Crystal record: Sc4TlIn3Se8 (R-3m)

This crystal was derived from ScInSe2 (R-3m; itself a constructed crystal) by replacing 25% of the In by Tl in an ordered pattern.

We optimised the atoms and lattice with plane-wave HSE06 in our DFT code, keeping the symmetry. For comparison we relaxed it with r2SCAN (our DFT code) and the hybrid r2SCANh+SOC (our DFT code).

Computing times, on virtual CPUs of a shared AMD EPYC server
Method | k-points | One run
HSE06 (our DFT code) | 4×4×4 | 80 s on 8 CPUs
HSE06 (VASP) | 2×2×2 | not given
r2SCAN (our DFT code) | 4×4×4 | 93 s on 1 CPU
r2SCANh+SOC (our DFT code) | 2×2×2 | 3.7 min on 8 CPUs
G0W0@r2SCAN (VASP) | 2×2×2 | not given
evGW@r2SCAN (VASP) | 2×2×2 | not given
One run is the wall time to compute the 16-atom cell from scratch, at fixed geometry with those k-points, plus any analysis of its bands, orbitals and charges, which differs between methods. Semilocal runs correct the energies, forces and stresses of HSE06 (VASP) and r2SCANh+SOC (our DFT code) for a coarse k-mesh, and a single run's time leaves them out.

r2SCANh is a global hybrid on r2SCAN.

The crystal is trigonal (R-3m). Its primitive cell in extended XYZ format, in Å:
16
Lattice="7.8687 0 0 3.9344 6.8145 0 -3.9344 -2.2715 7.6968" pbc="T T T"
Sc 0 0 0
Sc 1.967 3.407 0
Sc 3.934 0 0
Sc 5.902 3.407 0
Se 1.967 3.4 6.191
Se 0.006 0.003 6.191
Se 5.902 3.407 6.185
Se 3.928 0.003 6.191
Se 7.863 4.54 1.506
Se 5.902 1.143 1.506
Se 3.94 4.54 1.506
Se 1.967 1.136 1.512
Tl -1.967 -1.136 3.848
In 0 2.272 3.848
In 1.967 -1.136 3.848
In 3.934 2.272 3.848

Band gap (eV): HSE06 gives 0.63, r2SCAN gives 0.47, r2SCANh+SOC gives 0.72
Formation energy (eV/atom): HSE06 gives −1.368, r2SCAN gives −1.393
Volume per atom (Å³): HSE06 gives 25.79, r2SCAN gives 25.68, r2SCANh+SOC gives 25.66
Harmonic-mean hole mass (m_e): r2SCAN gives 0.22

In HSE06 the gap is indirect; the valence edge is mainly Se p and In s. evGW@r2SCAN tends to overestimate gaps. The self-consistent evGW@r2SCAN in the program VASP gives a band gap of 0.71 eV. PBEsol in our DFT code disagrees on the band gap, giving 0.00 eV.

At 0 K, PBEsol in our DFT code finds no imaginary vibration at the zone centre.